Relaxed structures: Fm-3m Mg2Si(110) on Fd-3m Ge(110)

3 cells of Mg2Si(110) on 4 of Ge(110), with [1-1-2] along [1-10]; the film is strained by +3.4% and +3.4% in the plane and −1.4% along its normal. The learned potential PET-MAD placed the film on the substrate, for up to three pairs of terminations. DFT then relaxed up to 6 Å on each side of the interface, with the rest of the substrate held and the rest of the film rigid, and the same atoms of each slab alone.

The interface (88 Ge, 8 H, 60 Mg and 30 Si atoms), relaxed in r2SCAN+rVV10:
186
Lattice="8.0016 0 0 0 11.316 0 0 0 57.6" pbc="T T F"
H 0.011 1.942 7.242
H 4.012 1.942 7.242
H 2.002 5.136 7.238
H 6.002 5.136 7.238
H 0.011 7.6 7.242
H 4.012 7.6 7.242
H 2.002 10.794 7.238
H 6.002 10.794 7.238
Ge 0.004 2.852 8.484
Ge 4.005 2.852 8.484
Ge 2.004 4.229 8.484
Ge 6.005 4.229 8.484
Ge 0.004 8.509 8.484
Ge 4.005 8.509 8.484
Ge 2.004 9.887 8.484
Ge 6.005 9.887 8.484
Ge 2.004 0.001 10.455
Ge 6.005 0.001 10.455
Ge 0.004 1.418 10.455
Ge 4.005 1.418 10.455
Ge 2.004 5.659 10.455
Ge 6.005 5.659 10.455
Ge 0.004 7.076 10.455
Ge 4.005 7.076 10.455
Ge 0.002 2.829 12.458
Ge 4.003 2.829 12.458
Ge 2.003 4.246 12.457
Ge 6.004 4.246 12.457
Ge 0.002 8.487 12.458
Ge 4.003 8.487 12.458
Ge 2.003 9.904 12.457
Ge 6.004 9.904 12.457
Ge 2 0 14.458
Ge 6.001 0 14.458
Ge 0 1.414 14.458
Ge 4.001 1.414 14.458
Ge 2 5.658 14.458
Ge 6.001 5.658 14.458
Ge 0 7.073 14.458
Ge 4.001 7.073 14.458
Ge 0 2.829 16.459
Ge 4.001 2.829 16.459
Ge 2 4.244 16.459
Ge 6.001 4.244 16.459
Ge 0 8.487 16.459
Ge 4.001 8.487 16.459
Ge 2 9.902 16.459
Ge 6.001 9.902 16.459
Ge 2 0 18.459
Ge 6.001 0 18.459
Ge 0 1.414 18.459
Ge 4.001 1.414 18.459
Ge 2 5.658 18.459
Ge 6.001 5.658 18.459
Ge 0 7.073 18.459
Ge 4.001 7.073 18.459
Ge 0 2.829 20.459
Ge 4.001 2.829 20.459
Ge 2 4.244 20.459
Ge 6.001 4.244 20.459
Ge 0 8.487 20.459
Ge 4.001 8.487 20.459
Ge 2 9.902 20.459
Ge 6.001 9.902 20.459
Ge 2 0 22.46
Ge 6.001 0 22.46
Ge 0 1.414 22.46
Ge 4.001 1.414 22.46
Ge 2 5.658 22.46
Ge 6.001 5.658 22.46
Ge 0 7.073 22.46
Ge 4.001 7.073 22.46
Ge 5.978 4.219 24.439
Ge 0 8.506 24.429
Ge 3.97 8.509 24.441
Ge 3.988 2.796 24.47
Ge 7.971 2.788 24.508
Ge 1.98 4.209 24.487
Ge 1.983 9.929 24.462
Ge 5.989 9.889 24.455
Ge 1.938 5.721 26.439
Ge 5.969 5.677 26.382
Ge 3.966 7.073 26.418
Ge 7.941 7.118 26.419
Ge 7.961 1.286 26.494
Ge 4.025 1.375 26.467
Ge 5.964 11.184 26.531
Ge 2.012 11.262 26.52
Ge 7.871 2.938 28.337
Ge 2.014 4.102 28.337
Ge 4.079 2.661 28.544
Ge 5.938 4.535 28.523
Ge 3.879 8.393 28.487
Ge 0.038 8.263 28.568
Ge 6.023 9.771 28.583
Ge 1.891 9.953 28.6
Mg 6.185 6.904 30.17
Mg 1.063 6.272 30.352
Mg 0.91 0.401 30.494
Mg 6.001 2.296 30.488
Si 0.889 3.306 30.591
Mg 3.707 4.461 30.561
Si 3.566 7.191 30.645
Si 6.265 11.001 30.66
Mg 3.721 9.976 30.799
Mg 2.269 2.322 32.715
Si 4.862 3.372 32.75
Mg 7.491 4.316 32.672
Si 7.558 7.044 32.672
Mg 7.49 9.808 32.654
Mg 4.852 0.538 32.815
Mg 4.923 6.219 32.842
Mg 2.153 8.099 32.771
Si 2.196 10.886 32.802
Mg 0.849 0.492 34.933
Mg 6.231 2.392 34.937
Si 0.866 3.31 34.899
Mg 3.503 4.281 34.939
Mg 0.849 6.107 34.898
Si 3.52 7.105 34.943
Mg 6.22 8.051 34.933
Si 6.217 10.863 34.931
Mg 3.554 9.928 34.955
Mg 4.863 0.5 37.135
Mg 2.211 2.376 37.136
Si 4.868 3.322 37.136
Mg 7.53 4.272 37.135
Mg 4.879 6.147 37.136
Si 7.535 7.094 37.136
Mg 2.196 8.044 37.135
Mg 7.546 9.919 37.136
Si 2.201 10.866 37.136
Mg 0.862 0.5 39.34
Mg 6.212 2.376 39.34
Si 0.867 3.322 39.341
Mg 3.529 4.272 39.34
Mg 0.878 6.147 39.34
Si 3.534 7.094 39.341
Mg 6.197 8.044 39.34
Mg 3.545 9.919 39.34
Si 6.202 10.866 39.341
Mg 4.863 0.5 41.544
Mg 2.211 2.376 41.545
Si 4.868 3.322 41.545
Mg 7.53 4.272 41.544
Mg 4.879 6.147 41.545
Si 7.535 7.094 41.545
Mg 2.196 8.044 41.544
Mg 7.546 9.919 41.545
Si 2.201 10.866 41.545
Mg 0.862 0.5 43.749
Mg 6.212 2.376 43.749
Si 0.867 3.322 43.75
Mg 3.529 4.272 43.749
Mg 0.878 6.147 43.749
Si 3.534 7.094 43.75
Mg 6.197 8.044 43.749
Mg 3.545 9.919 43.749
Si 6.202 10.866 43.75
Mg 4.863 0.5 45.953
Mg 2.211 2.376 45.954
Si 4.868 3.322 45.954
Mg 7.53 4.272 45.953
Mg 4.879 6.147 45.954
Si 7.535 7.094 45.954
Mg 2.196 8.044 45.953
Mg 7.546 9.919 45.954
Si 2.201 10.866 45.954
Mg 0.877 0.488 48.166
Mg 6.195 2.386 48.165
Si 0.868 3.322 48.205
Mg 3.544 4.26 48.166
Mg 0.86 6.158 48.165
Si 3.535 7.094 48.205
Mg 6.212 8.032 48.166
Mg 3.527 9.93 48.165
Si 6.202 10.866 48.205
Mg 4.722 0.593 50.228
Mg 2.343 2.281 50.231
Mg 7.389 4.365 50.228
Mg 5.01 6.053 50.231
Mg 2.055 8.137 50.228
Mg 7.678 9.825 50.231
Si 4.865 3.321 50.348
Si 7.532 7.093 50.348
Si 2.198 10.865 50.348

The strained slab of Fm-3m Mg2Si(110) alone (60 Mg and 30 Si atoms), relaxed in r2SCAN+rVV10:
90
Lattice="8.0016 0 0 0 11.316 0 0 0 33.6" pbc="T T F"
Si 0.724 3.078 6.907
Si 3.392 6.85 6.908
Si 6.059 10.621 6.907
Mg 0.581 0.351 7.034
Mg 6.205 2.039 7.03
Mg 3.247 4.122 7.034
Mg 0.87 5.81 7.03
Mg 5.915 7.894 7.034
Mg 3.537 9.582 7.03
Mg 4.74 0.243 9.094
Mg 2.051 2.144 9.095
Si 4.727 3.079 9.053
Mg 7.407 4.014 9.094
Mg 4.719 5.916 9.094
Si 7.395 6.851 9.053
Mg 2.073 7.787 9.094
Mg 7.386 9.688 9.095
Si 2.06 10.624 9.053
Mg 0.707 0.266 11.293
Mg 6.084 2.123 11.294
Si 0.727 3.08 11.323
Mg 3.374 4.038 11.293
Mg 0.75 5.895 11.294
Si 3.394 6.852 11.323
Mg 6.042 7.809 11.293
Mg 3.417 9.668 11.294
Si 6.061 10.623 11.323
Mg 4.722 0.258 13.48
Mg 2.07 2.133 13.481
Si 4.727 3.08 13.482
Mg 7.389 4.03 13.48
Mg 4.738 5.905 13.481
Si 7.394 6.852 13.482
Mg 2.055 7.802 13.48
Mg 7.405 9.677 13.481
Si 2.06 10.624 13.482
Mg 0.721 0.258 15.685
Mg 6.071 2.133 15.686
Si 0.726 3.08 15.686
Mg 3.388 4.03 15.685
Mg 0.737 5.905 15.686
Si 3.393 6.852 15.686
Mg 6.056 7.802 15.685
Mg 3.404 9.677 15.686
Si 6.061 10.624 15.686
Mg 4.722 0.258 17.889
Mg 2.07 2.133 17.89
Si 4.727 3.08 17.891
Mg 7.389 4.03 17.889
Mg 4.738 5.905 17.89
Si 7.394 6.852 17.891
Mg 2.055 7.802 17.889
Mg 7.405 9.677 17.89
Si 2.06 10.624 17.891
Mg 0.721 0.258 20.094
Mg 6.071 2.133 20.095
Si 0.726 3.08 20.095
Mg 3.388 4.03 20.094
Mg 0.737 5.905 20.095
Si 3.393 6.852 20.095
Mg 6.056 7.802 20.094
Mg 3.404 9.677 20.095
Si 6.061 10.624 20.095
Mg 4.722 0.258 22.298
Mg 2.07 2.133 22.299
Si 4.727 3.08 22.299
Mg 7.389 4.03 22.298
Mg 4.738 5.905 22.299
Si 7.394 6.852 22.299
Mg 2.055 7.802 22.298
Mg 7.405 9.677 22.299
Si 2.06 10.624 22.299
Mg 0.736 0.245 24.512
Mg 6.054 2.144 24.511
Mg 3.403 4.018 24.512
Mg 0.719 5.916 24.511
Mg 6.071 7.79 24.512
Mg 3.386 9.688 24.511
Si 0.727 3.08 24.55
Si 3.394 6.852 24.55
Si 6.061 10.624 24.55
Mg 4.581 0.351 26.573
Mg 2.202 2.039 26.576
Mg 7.248 4.123 26.573
Mg 4.869 5.811 26.576
Mg 1.914 7.895 26.573
Mg 7.537 9.583 26.576
Si 4.724 3.079 26.693
Si 7.391 6.851 26.693
Si 2.057 10.623 26.693
